Relaxed structures from a DFT study of an O vacancy holding one H in amorphous In-Ga-Zn oxide (In:Ga:Zn = 1:3:2)

They can include metastable forms and reference structures, such as a clean host or a free molecule. Learned potentials proposed many of the starting structures, and made any amorphous part.

A periodic cell (Ga36HIn12O95Zn24, charge +1), relaxed in r2SCAN:
168
Lattice="12.808 0 0 0 12.808 0 0 0 12.808" pbc="T T T"
O 0.49 2.798 0.181
O 1.559 9.704 0.223
Ga 1.858 7.887 0.286
Ga 4.817 4.783 0.368
O 10.517 1.632 0.536
O 7.801 12.554 0.585
O 9.965 4.531 0.8
O 10.346 7.81 0.761
O 4.785 9.534 0.786
In 1.652 1.004 0.865
O 7.829 2.288 0.861
Ga 8.08 10.809 0.884
O 5.107 0.345 1.136
O 5.119 6.438 1.192
O 12.082 10.687 1.429
O 2.641 11.987 1.415
In 10.89 12.455 1.506
Ga 6.805 0.909 1.593
O 5.463 3.539 1.579
O 7.948 7.068 1.638
Ga 10.048 2.938 1.787
Zn 9.643 6.15 1.825
Ga 0.498 3.594 1.951
O 2.436 7.701 2.033
O 2.14 2.662 2.12
O 9.496 10.873 2.087
O 0.121 0.3 2.218
In 10.874 9.195 2.288
O 7.048 10.313 2.319
Zn 0.953 11.255 2.253
Ga 6.432 6.701 2.523
Ga 4.072 12.422 2.5
Ga 5.356 9.595 2.608
O 0.735 5.221 2.698
O 11.701 3.055 2.793
O 12.402 7.97 2.888
In 3.951 3.055 2.974
Zn 7.012 3.5 3.021
Zn 2.47 6.008 3.101
O 10.232 0.685 3.214
O 8.909 3.011 3.298
Ga 1.326 8.455 3.302
O 6.956 0.905 3.41
O 5.731 8.053 3.512
O 4.481 10.948 3.478
O 3.817 0.994 3.717
O 3.937 5.016 3.712
O 10.069 5.875 3.684
Ga 8.305 10.435 3.744
O 6.931 5.439 3.83
O 1.335 10.19 3.802
O 9.58 9.097 3.932
In 12.181 1.127 4.028
Ga 8.675 1.085 4.109
In 12.277 6.286 4.153
O 5.582 3.074 4.428
Zn 10.587 3.812 4.474
O 1.616 7.168 4.619
Ga 8.546 5.763 4.808
O 1.114 1.966 4.903
O 8.707 11.971 4.913
Zn 5.524 1.215 5.031
O 12.106 12.001 5.002
Ga 5.191 4.862 5.11
Ga 2.6 1.035 5.225
O 7.116 9.968 5.171
Ga 0.792 11.035 5.378
O 12.04 4.807 5.547
O 2.339 12.042 5.513
O 11.288 2.233 5.619
Zn 6.1 8.357 5.563
Ga 9.814 8.428 5.606
O 4.183 8.869 5.552
O 11.498 7.724 5.65
In 4.098 10.865 5.67
O 8.384 1.62 5.904
O 9.213 4.426 5.87
O 8.365 7.287 5.888
Zn 10.488 11.641 5.923
O 5.656 12.331 6.001
Zn 0.331 3.313 6.11
Ga 7.292 11.521 6.143
In 2.919 7.393 6.288
O 3.903 1.467 6.441
O 6.517 4.73 6.423
O 4.202 5.76 6.47
Zn 7.716 3.309 6.598
O 9.921 9.934 6.695
Ga 10.03 1.72 6.808
O 0.607 9.953 6.828
Ga 12.574 8.303 6.975
Zn 10.666 4.888 7.175
O 1.851 3.747 7.253
O 1.072 7.077 7.414
O 10.448 0.084 7.531
O 6.391 7.875 7.497
Ga 4.033 0.226 7.808
O 3.748 11.224 7.85
Ga 8.077 7.063 7.888
O 7.695 11.321 7.939
O 9.913 6.476 7.983
In 5.418 5.044 8.148
Zn 0.977 5.263 8.086
O 9.762 2.919 8.179
O 12.149 4.198 8.231
O 3.382 8.246 8.187
Ga 9.105 10.187 8.312
Ga 2.457 2.791 8.645
O 6.924 3.019 8.626
O 11.874 8.75 8.637
O 2.56 0.943 8.759
Ga 5.076 7.982 8.774
Zn 0.273 10.383 8.822
O 5.366 0.571 9.024
O 7.32 5.798 9.037
O 4.166 3.48 9.096
O 8.837 8.543 9.096
Ga 10.537 7.633 9.251
Zn 1.773 7.809 9.254
Ga 10.341 0.162 9.358
Ga 3.463 10.262 9.427
H 0.329 11.949 9.364
Zn 6.971 12.332 9.431
Ga 8.512 2.674 9.458
Ga 5.507 2.314 9.585
O 10.018 11.138 9.646
Ga 12.105 3.135 9.684
O 4.901 6.367 9.75
O 1.76 9.637 9.817
O 1.554 5.972 9.909
O 5.072 9.448 9.874
O 8.625 0.799 9.953
O 1.17 2.867 10.077
O 11.458 1.426 10.163
In 1.747 0.139 10.487
Zn 3.307 5.916 10.815
Ga 6.878 6.163 10.798
O 11.139 6.867 10.778
Zn 12.803 5.705 11.021
O 3.376 11.536 11.01
O 11.515 4.214 11.103
O 8.779 3.217 11.193
Zn 6.475 9.8 11.153
O 6.428 11.693 11.161
O 5.977 1.91 11.31
Ga 10.008 10.569 11.416
O 8.626 6.128 11.553
O 11.559 9.62 11.571
O 6.468 7.85 11.733
In 4.855 0.19 11.764
Zn 2.116 3.189 11.8
Ga 9.825 4.728 11.752
O 6.054 4.832 11.785
O 2.929 1.321 11.918
O 3.311 7.563 11.975
In 8.859 1.039 12.117
Zn 12.007 1.599 12.078
O 0.441 12.722 12.12
Ga 11.602 7.898 12.231
O 8.464 9.769 12.181
O 10.253 12.176 12.215
Zn 6.988 3.291 12.3
O 3.218 4.643 12.31
Zn 0.096 10.782 12.384
O 0.368 7.003 12.515
Zn 8.399 7.731 12.694
Ga 4.912 7.852 12.797
Zn 3.222 10.576 12.791

A periodic cell (Ga36HIn12O95Zn24, charge +1), relaxed in HSE06:
168
Lattice="12.808 0 0 0 12.808 0 0 0 12.808" pbc="T T T"
O 0.49 2.787 0.195
O 1.562 9.704 0.221
Ga 1.853 7.89 0.292
Ga 4.828 4.786 0.369
O 10.515 1.625 0.548
O 7.797 12.534 0.575
O 7.802 2.26 0.822
O 9.965 4.526 0.808
O 10.35 7.821 0.771
O 4.791 9.526 0.787
In 1.642 0.999 0.871
Ga 8.095 10.802 0.895
O 5.112 0.326 1.126
O 5.133 6.435 1.197
O 12.079 10.684 1.445
O 2.635 11.994 1.417
In 10.892 12.448 1.523
Ga 6.807 0.89 1.581
O 5.456 3.541 1.579
O 7.95 7.064 1.644
Ga 10.071 2.941 1.791
Zn 9.646 6.149 1.829
Ga 0.504 3.583 1.963
O 2.411 7.693 2.037
O 2.145 2.653 2.116
O 9.506 10.868 2.093
O 0.114 0.298 2.22
In 10.881 9.193 2.294
O 7.064 10.302 2.325
Zn 0.955 11.255 2.259
Ga 6.439 6.701 2.532
Ga 4.071 12.419 2.491
Ga 5.368 9.598 2.604
O 0.724 5.207 2.714
O 11.708 3.046 2.797
O 12.389 7.964 2.914
In 3.952 3.052 2.96
Zn 7.006 3.495 3.031
Zn 2.456 6.002 3.117
O 10.238 0.673 3.223
O 8.911 3 3.277
Ga 1.313 8.445 3.309
O 6.966 0.913 3.393
O 5.732 8.056 3.505
O 4.487 10.949 3.465
O 3.812 0.992 3.699
O 3.918 4.992 3.721
O 10.072 5.865 3.687
O 6.936 5.44 3.838
O 1.315 10.178 3.801
Ga 8.316 10.428 3.751
O 9.603 9.107 3.939
In 12.178 1.12 4.03
Ga 8.677 1.089 4.101
In 12.271 6.279 4.161
O 5.566 3.065 4.414
Zn 10.583 3.806 4.484
O 1.619 7.171 4.627
Ga 8.552 5.766 4.809
O 1.111 1.949 4.889
O 8.706 11.967 4.909
Zn 5.515 1.205 5.018
O 12.112 12.008 5.009
Ga 5.171 4.84 5.115
Ga 2.596 1.02 5.202
O 7.141 9.957 5.178
Ga 0.79 11.033 5.371
O 12.04 4.804 5.547
O 4.174 8.892 5.548
O 2.34 12.03 5.49
O 11.292 2.227 5.616
Zn 6.087 8.372 5.562
Ga 9.821 8.431 5.61
O 11.496 7.713 5.664
In 4.101 10.879 5.66
O 8.399 1.627 5.889
O 9.206 4.43 5.872
O 8.384 7.283 5.892
Zn 10.489 11.646 5.923
O 5.666 12.31 5.966
Zn 0.343 3.31 6.088
Ga 7.298 11.514 6.136
In 2.928 7.409 6.282
O 3.886 1.439 6.423
O 6.472 4.679 6.436
O 4.202 5.784 6.458
Zn 7.736 3.313 6.644
O 9.931 9.937 6.696
Ga 10.033 1.717 6.8
O 0.596 9.958 6.817
Ga 12.581 8.303 6.97
Zn 10.661 4.893 7.182
O 1.831 3.742 7.264
O 1.087 7.087 7.401
O 10.453 0.091 7.538
O 6.389 7.875 7.49
Ga 4.007 0.235 7.812
O 3.739 11.237 7.84
Ga 8.076 7.077 7.892
O 7.71 11.329 7.93
O 9.898 6.474 7.999
In 5.396 5.064 8.141
Zn 0.967 5.271 8.088
O 9.743 2.907 8.167
O 3.393 8.272 8.17
O 12.133 4.222 8.261
Ga 9.119 10.204 8.309
O 6.95 3.021 8.647
O 11.878 8.747 8.626
Ga 2.449 2.802 8.657
O 2.563 0.957 8.792
Ga 5.078 7.979 8.768
Zn 0.288 10.385 8.806
O 5.386 0.586 8.959
O 7.291 5.83 9.04
O 4.172 3.479 9.059
O 8.846 8.559 9.08
Ga 10.537 7.642 9.241
Zn 1.785 7.818 9.232
Ga 10.35 0.176 9.361
Ga 3.473 10.256 9.403
H 0.344 11.966 9.381
Zn 6.964 12.339 9.418
Ga 5.506 2.313 9.546
Ga 8.528 2.659 9.473
Ga 12.119 3.157 9.707
O 4.868 6.369 9.727
O 10.023 11.152 9.653
O 1.774 9.647 9.801
O 1.547 5.995 9.909
O 5.078 9.448 9.858
O 8.641 0.799 9.98
O 1.179 2.911 10.086
O 11.462 1.445 10.164
In 1.766 0.11 10.502
Zn 3.294 5.918 10.826
Ga 6.894 6.162 10.808
O 11.137 6.899 10.774
Zn 12.792 5.737 11.02
O 3.389 11.537 11.01
O 11.513 4.235 11.113
Zn 6.467 9.806 11.148
O 6.405 11.701 11.142
O 8.783 3.215 11.198
O 5.924 1.911 11.279
Ga 10.005 10.582 11.421
O 8.635 6.124 11.558
O 11.548 9.631 11.584
O 6.463 7.846 11.731
In 4.851 0.192 11.769
Zn 2.124 3.174 11.821
Ga 9.822 4.717 11.765
O 6.063 4.842 11.791
O 2.917 1.301 11.933
O 3.312 7.556 11.998
In 8.869 1.029 12.137
Zn 12.008 1.579 12.088
O 0.447 12.718 12.121
Ga 11.592 7.91 12.233
O 8.466 9.776 12.185
O 10.257 12.175 12.238
Zn 6.968 3.265 12.259
O 3.235 4.632 12.309
Zn 0.089 10.78 12.399
O 0.357 7.023 12.522
Zn 8.397 7.729 12.701
Ga 4.916 7.844 12.806
Zn 3.223 10.572 12.792

A periodic cell (Ga36HIn12O95Zn24, net moment 1 μB), relaxed in r2SCAN:
168
Lattice="12.808 0 0 0 12.808 0 0 0 12.808" pbc="T T T"
Ga 4.933 7.818 0.004
Zn 3.251 10.545 0.045
Ga 1.883 7.85 0.309
O 1.584 9.675 0.347
O 0.608 2.826 0.422
Ga 4.765 4.739 0.383
O 7.853 12.577 0.413
O 10.61 1.653 0.566
O 10.379 7.87 0.706
O 4.798 9.484 0.823
O 7.744 2.321 0.937
O 9.899 4.531 0.899
Ga 8.125 10.848 0.866
In 1.745 1.027 0.99
O 5.135 0.269 1.175
O 5.149 6.404 1.179
O 12.094 10.626 1.419
Ga 6.852 0.811 1.534
O 2.703 11.976 1.465
In 10.993 12.437 1.482
O 5.378 3.521 1.584
O 7.951 7.225 1.643
Ga 10.272 2.964 1.833
Zn 9.58 6.206 1.852
O 2.44 7.612 2.05
O 9.522 10.884 2.08
Ga 0.687 3.523 2.193
Zn 1.01 11.181 2.211
O 0.201 0.228 2.29
O 2.333 2.608 2.349
In 10.884 9.166 2.317
O 7.086 10.296 2.279
Ga 6.454 6.642 2.525
Ga 5.425 9.548 2.625
Ga 4.121 12.369 2.569
Zn 7.203 3.508 2.667
O 11.825 3.002 2.913
O 0.846 5.159 2.924
O 12.388 7.904 2.928
Zn 2.569 5.989 3.2
O 7.206 0.381 3.266
O 10.376 0.478 3.283
O 9.074 2.843 3.271
In 4.148 3.085 3.283
Ga 1.318 8.37 3.306
O 7.291 5.333 3.521
O 5.76 7.998 3.543
O 4.546 10.882 3.522
O 4.227 5.228 3.675
O 10.185 5.902 3.662
O 1.39 10.116 3.723
Ga 8.319 10.469 3.732
O 3.963 0.896 3.885
Ga 8.79 0.985 4.033
O 9.589 9.117 3.954
In 12.225 0.952 4.135
O 6.123 2.756 4.181
In 12.298 6.246 4.265
Zn 10.57 3.727 4.518
Zn 5.887 0.93 4.711
Ga 8.635 5.798 4.719
O 1.639 7.139 4.683
O 1.099 1.85 4.951
O 8.779 11.907 4.997
O 7.084 9.975 5.145
Ga 2.627 0.955 5.248
O 12.208 11.849 5.193
Ga 0.911 10.848 5.364
O 2.404 11.942 5.447
O 3.715 3.31 5.519
Ga 4.574 4.987 5.454
Zn 6.13 8.312 5.557
Ga 9.802 8.424 5.622
O 11.22 2.127 5.662
Zn 7.352 3.354 5.686
O 11.929 4.744 5.652
O 11.486 7.729 5.703
In 4.184 10.878 5.729
O 8.287 1.609 5.761
O 9.089 4.386 5.803
O 8.331 7.282 5.842
O 4.239 8.877 5.754
Zn 10.514 11.595 5.998
O 5.693 12.358 6.024
Zn 0.203 3.195 6.077
Ga 7.319 11.488 6.168
O 6.236 4.797 6.259
In 2.696 7.669 6.465
O 1.048 9.501 6.564
O 9.842 9.903 6.744
Ga 9.83 1.747 6.783
O 3.868 5.907 6.873
O 3.197 1.223 7.02
Ga 12.566 8.296 7.041
Ga 3.15 3.088 7.257
Zn 10.53 4.767 7.257
O 10.256 0.095 7.514
O 1.452 3.551 7.46
O 6.356 7.8 7.515
O 0.936 6.989 7.612
O 9.887 6.49 7.909
Ga 8.065 7.065 7.88
O 3.536 11.075 7.983
O 7.591 11.265 7.989
O 9.696 2.905 8.2
In 5.614 5.015 8.219
Zn 0.866 5.156 8.246
Ga 3.565 0.015 8.311
O 3.269 8.286 8.436
Ga 9.023 10.152 8.356
O 11.937 4.333 8.557
O 11.742 8.83 8.612
O 6.759 3.079 8.746
O 4.145 3.485 8.778
Ga 5.03 7.939 8.791
O 7.42 5.785 9.086
O 8.792 8.499 9.127
O 5.088 0.527 9.18
Ga 10.495 7.582 9.228
Ga 10.132 0.168 9.323
Ga 8.382 2.692 9.426
Zn 1.64 7.666 9.417
Zn 6.818 12.316 9.45
H 0.192 11.827 9.539
Ga 5.332 2.315 9.597
Ga 3.307 10.055 9.564
Zn 12.719 10.2 9.586
O 9.94 11.134 9.661
Ga 11.91 3.039 9.794
O 4.968 6.334 9.793
O 8.413 0.797 9.916
O 5.046 9.404 9.902
O 1.524 5.816 10.048
O 1.602 9.453 10.089
O 11.063 1.417 10.308
In 1.642 0.281 10.53
O 0.745 2.354 10.504
O 11.194 6.898 10.739
Zn 3.338 5.877 10.802
Ga 6.883 6.15 10.845
Zn 12.735 5.597 11.121
O 3.298 11.45 11.078
O 8.701 3.175 11.211
Zn 6.431 9.78 11.173
O 6.331 11.656 11.178
O 5.756 1.944 11.331
O 11.444 4.139 11.302
Ga 10.026 10.589 11.432
O 11.648 9.673 11.45
O 8.638 6.116 11.596
O 6.49 7.847 11.746
In 4.775 0.142 11.796
Zn 2.051 3.162 11.788
O 6.046 4.817 11.812
Ga 9.744 4.665 11.852
O 2.928 1.309 11.975
O 3.327 7.529 11.986
In 9.017 1.103 12.068
Zn 12.172 1.698 12.11
Ga 11.64 7.931 12.194
O 8.497 9.786 12.164
O 10.31 12.165 12.245
Zn 6.873 3.193 12.292
O 3.207 4.584 12.252
O 0.461 12.726 12.251
Zn 0.182 10.799 12.44
O 0.372 7.009 12.521
Zn 8.418 7.774 12.683

A periodic cell (Ga36HIn12O95Zn24, net moment 1 μB), relaxed in HSE06:
168
Lattice="12.808 0 0 0 12.808 0 0 0 12.808" pbc="T T T"
Ga 4.934 7.812 0.013
Zn 3.245 10.546 0.048
Ga 1.877 7.854 0.318
O 1.583 9.675 0.338
O 0.608 2.817 0.439
Ga 4.777 4.743 0.393
O 7.849 12.563 0.4
O 10.605 1.647 0.57
O 10.391 7.883 0.711
O 4.801 9.479 0.823
O 7.723 2.3 0.91
O 9.907 4.524 0.896
Ga 8.143 10.847 0.87
In 1.733 1.024 1.008
O 5.137 0.248 1.168
O 5.167 6.404 1.188
O 12.093 10.632 1.435
Ga 6.85 0.793 1.521
O 2.692 11.983 1.478
In 10.993 12.437 1.496
O 5.369 3.519 1.592
O 7.969 7.224 1.639
Ga 10.277 2.962 1.831
Zn 9.598 6.203 1.847
O 2.411 7.615 2.06
O 9.531 10.883 2.084
Ga 0.684 3.518 2.206
Zn 1.005 11.192 2.234
O 0.19 0.233 2.3
In 10.889 9.169 2.318
O 7.102 10.295 2.28
O 2.327 2.602 2.358
Ga 6.477 6.657 2.523
Ga 5.438 9.556 2.617
Ga 4.117 12.369 2.565
Zn 7.19 3.506 2.668
O 11.819 2.999 2.912
O 0.827 5.155 2.933
O 12.374 7.909 2.955
Zn 2.547 5.993 3.211
O 7.208 0.393 3.254
O 10.376 0.48 3.286
O 9.066 2.837 3.251
In 4.142 3.08 3.28
Ga 1.302 8.373 3.321
O 7.296 5.344 3.522
O 5.769 8.006 3.531
O 4.555 10.885 3.509
O 4.188 5.197 3.691
O 10.187 5.9 3.661
O 1.372 10.115 3.735
Ga 8.326 10.462 3.735
O 3.959 0.893 3.88
Ga 8.787 0.991 4.021
O 9.605 9.124 3.954
In 12.218 0.951 4.141
O 6.112 2.755 4.18
In 12.289 6.243 4.27
Zn 10.568 3.723 4.517
Zn 5.884 0.921 4.695
Ga 8.643 5.801 4.717
O 1.629 7.146 4.692
O 1.091 1.84 4.948
O 8.77 11.902 4.989
O 7.1 9.965 5.147
Ga 2.624 0.961 5.246
O 12.212 11.863 5.201
Ga 0.91 10.862 5.373
O 2.411 11.944 5.433
O 3.717 3.274 5.527
Ga 4.564 4.954 5.46
O 11.924 4.743 5.646
Zn 6.11 8.325 5.558
Ga 9.811 8.43 5.62
O 8.292 1.605 5.747
O 11.214 2.125 5.659
Zn 7.354 3.355 5.673
O 11.483 7.72 5.714
O 4.22 8.887 5.736
In 4.175 10.879 5.708
O 9.085 4.383 5.789
O 8.356 7.278 5.848
Zn 10.511 11.607 5.996
O 5.69 12.336 6.004
Zn 0.202 3.195 6.076
Ga 7.318 11.479 6.162
O 6.217 4.769 6.275
In 2.708 7.656 6.457
O 1.034 9.519 6.567
O 9.857 9.909 6.739
Ga 9.824 1.748 6.777
O 3.873 5.908 6.855
O 3.149 1.212 7.032
Ga 12.575 8.297 7.032
Ga 3.142 3.074 7.259
Zn 10.529 4.763 7.263
O 1.46 3.574 7.442
O 10.252 0.105 7.516
O 6.353 7.802 7.511
O 0.946 6.994 7.598
O 9.877 6.476 7.93
Ga 8.065 7.076 7.88
O 3.543 11.076 7.977
O 7.607 11.269 7.979
O 9.678 2.899 8.19
In 5.615 5.013 8.224
Ga 3.59 0.009 8.295
Zn 0.863 5.161 8.252
Ga 9.041 10.167 8.346
O 3.279 8.287 8.412
O 11.947 4.304 8.55
O 11.75 8.828 8.602
O 6.771 3.104 8.787
O 4.158 3.476 8.755
Ga 5.028 7.925 8.788
O 5.123 0.539 9.115
O 7.398 5.817 9.091
O 8.804 8.514 9.103
Ga 10.497 7.592 9.216
Ga 10.14 0.182 9.323
Ga 8.394 2.687 9.436
Zn 1.653 7.672 9.39
Zn 6.83 12.323 9.444
Ga 5.337 2.309 9.576
Ga 3.314 10.059 9.55
Zn 12.735 10.199 9.574
H 0.201 11.85 9.559
O 9.944 11.148 9.663
Ga 11.936 3.039 9.809
O 4.95 6.323 9.784
O 8.427 0.8 9.933
O 5.033 9.387 9.9
O 1.516 5.832 10.05
O 1.619 9.459 10.069
O 11.074 1.424 10.301
O 0.757 2.346 10.518
In 1.646 0.277 10.557
O 11.189 6.929 10.736
Zn 3.328 5.872 10.817
Ga 6.888 6.149 10.854
Zn 12.723 5.628 11.12
O 3.307 11.459 11.08
O 8.707 3.164 11.219
Zn 6.414 9.782 11.166
O 6.309 11.659 11.161
O 5.715 1.936 11.314
O 11.444 4.156 11.291
Ga 10.029 10.604 11.431
O 11.646 9.687 11.455
O 8.643 6.107 11.599
O 6.485 7.844 11.748
In 4.77 0.138 11.803
Zn 2.066 3.142 11.822
O 6.056 4.823 11.828
Ga 9.744 4.654 11.855
O 2.921 1.289 12.005
O 3.327 7.516 12.014
In 9.017 1.099 12.085
Zn 12.175 1.687 12.117
Ga 11.637 7.947 12.191
O 8.509 9.792 12.167
Zn 6.858 3.172 12.26
O 3.224 4.574 12.262
O 10.308 12.168 12.263
O 0.462 12.727 12.265
O 0.363 7.027 12.527
Zn 0.173 10.802 12.456
Zn 8.424 7.774 12.678

A periodic cell (Ga36HIn12O95Zn24, charge -1), relaxed in r2SCAN:
168
Lattice="12.808 0 0 0 12.808 0 0 0 12.808" pbc="T T T"
Ga 4.937 7.834 0.039
Zn 3.288 10.531 0.092
Ga 1.877 7.869 0.31
Ga 4.764 4.746 0.402
O 1.584 9.695 0.36
O 10.607 1.655 0.543
O 0.596 2.818 0.451
O 7.908 12.584 0.453
O 10.379 7.85 0.719
O 7.726 2.335 0.937
O 9.882 4.527 0.907
O 4.81 9.471 0.896
Ga 8.118 10.84 0.879
In 1.769 1.017 0.973
O 5.157 0.234 1.179
O 5.155 6.409 1.196
O 12.088 10.624 1.338
Ga 6.859 0.812 1.536
O 2.714 11.975 1.492
In 10.987 12.431 1.451
O 5.36 3.522 1.601
O 7.945 7.231 1.668
Ga 10.269 2.952 1.825
Zn 9.579 6.208 1.857
O 2.435 7.601 2.046
O 9.536 10.87 2.077
Zn 1.006 11.147 2.14
O 0.196 0.218 2.245
Ga 0.69 3.505 2.214
In 10.913 9.171 2.299
O 7.099 10.293 2.306
O 2.338 2.604 2.358
Ga 6.449 6.64 2.551
Ga 4.138 12.355 2.59
Zn 7.199 3.5 2.667
Ga 5.435 9.559 2.691
O 11.819 2.994 2.917
O 0.856 5.144 2.943
O 12.39 7.881 2.92
Zn 2.577 5.984 3.208
O 7.215 0.39 3.27
O 10.379 0.482 3.252
O 9.076 2.837 3.27
In 4.142 3.093 3.307
Ga 1.316 8.356 3.304
O 7.296 5.324 3.528
O 5.76 7.989 3.581
O 4.558 10.892 3.579
O 4.249 5.252 3.68
O 10.192 5.886 3.662
O 1.338 10.107 3.687
Ga 8.359 10.456 3.732
O 3.967 0.901 3.889
Ga 8.802 0.979 4.033
O 9.636 9.113 3.955
In 12.23 0.933 4.11
O 6.126 2.761 4.193
In 12.297 6.227 4.264
Zn 10.572 3.701 4.521
Zn 5.888 0.933 4.708
Ga 8.644 5.785 4.721
O 1.652 7.14 4.685
O 1.102 1.828 4.942
O 8.809 11.901 4.987
O 7.146 9.943 5.149
Ga 2.626 0.923 5.248
O 12.196 11.837 5.171
Ga 0.896 10.831 5.336
O 2.382 11.918 5.427
O 3.699 3.357 5.51
Ga 4.584 5.014 5.465
Zn 6.122 8.326 5.575
Ga 9.807 8.416 5.626
O 11.231 2.1 5.66
Zn 7.357 3.343 5.7
O 11.939 4.719 5.651
O 11.482 7.693 5.703
O 8.306 1.603 5.763
O 9.097 4.372 5.8
O 8.347 7.266 5.844
O 4.245 8.919 5.786
In 4.172 10.928 5.869
Zn 10.527 11.582 6.027
O 5.733 12.358 6
Zn 0.217 3.173 6.08
Ga 7.337 11.481 6.141
O 6.244 4.792 6.272
In 2.707 7.693 6.472
O 1.032 9.486 6.54
Ga 9.844 1.73 6.794
O 9.863 9.882 6.766
O 3.899 5.95 6.881
O 3.269 1.187 6.98
Ga 12.571 8.258 7.031
Ga 3.165 3.033 7.24
Zn 10.547 4.752 7.258
O 10.247 0.079 7.524
O 1.47 3.524 7.468
O 6.356 7.781 7.509
O 0.967 6.975 7.593
O 9.876 6.453 7.92
Ga 8.06 7.037 7.879
O 3.547 11.131 8.008
O 7.563 11.236 7.959
O 9.723 2.919 8.19
In 5.611 4.998 8.232
Zn 0.919 5.147 8.255
Ga 8.979 10.126 8.352
Ga 3.343 0.072 8.462
O 3.258 8.307 8.46
O 11.963 4.373 8.571
O 11.777 8.753 8.62
O 6.784 3.049 8.72
O 4.167 3.457 8.754
Ga 5.02 7.938 8.778
O 7.407 5.774 9.102
O 8.78 8.466 9.113
O 5.055 0.486 9.169
Ga 10.49 7.559 9.226
Ga 10.212 0.108 9.344
H 12.419 11.812 9.308
Ga 8.406 2.664 9.413
Zn 1.601 7.739 9.411
Zn 6.796 12.308 9.41
Ga 5.354 2.256 9.549
Zn 12.687 10.274 9.478
Ga 3.336 10.107 9.589
O 9.811 11.109 9.688
Ga 11.898 3.079 9.81
O 4.96 6.339 9.799
O 8.457 0.787 9.895
O 5.087 9.419 9.855
O 1.518 5.879 10.049
O 1.57 9.557 10.047
O 11.08 1.436 10.3
In 1.719 0.477 10.447
O 0.731 2.475 10.556
Zn 3.324 5.929 10.819
O 11.152 6.889 10.761
Ga 6.855 6.159 10.854
Zn 12.719 5.618 11.098
O 8.697 3.176 11.201
Zn 6.435 9.793 11.156
O 3.429 11.376 11.167
O 6.416 11.67 11.18
O 5.787 1.925 11.3
O 11.418 4.172 11.309
O 11.636 9.662 11.442
Ga 10.021 10.573 11.44
O 8.603 6.117 11.619
In 4.799 0.125 11.777
O 6.03 4.816 11.823
O 6.476 7.859 11.759
Zn 2.042 3.22 11.858
Ga 9.72 4.674 11.86
In 9.018 1.092 12.036
O 2.967 1.368 12.021
O 3.335 7.582 11.995
Zn 12.19 1.685 12.096
O 0.522 12.741 12.13
Ga 11.629 7.94 12.192
O 8.504 9.77 12.197
O 10.333 12.171 12.205
Zn 6.87 3.186 12.267
O 3.189 4.653 12.291
Zn 0.224 10.816 12.332
O 0.372 7.03 12.508
Zn 8.403 7.774 12.703
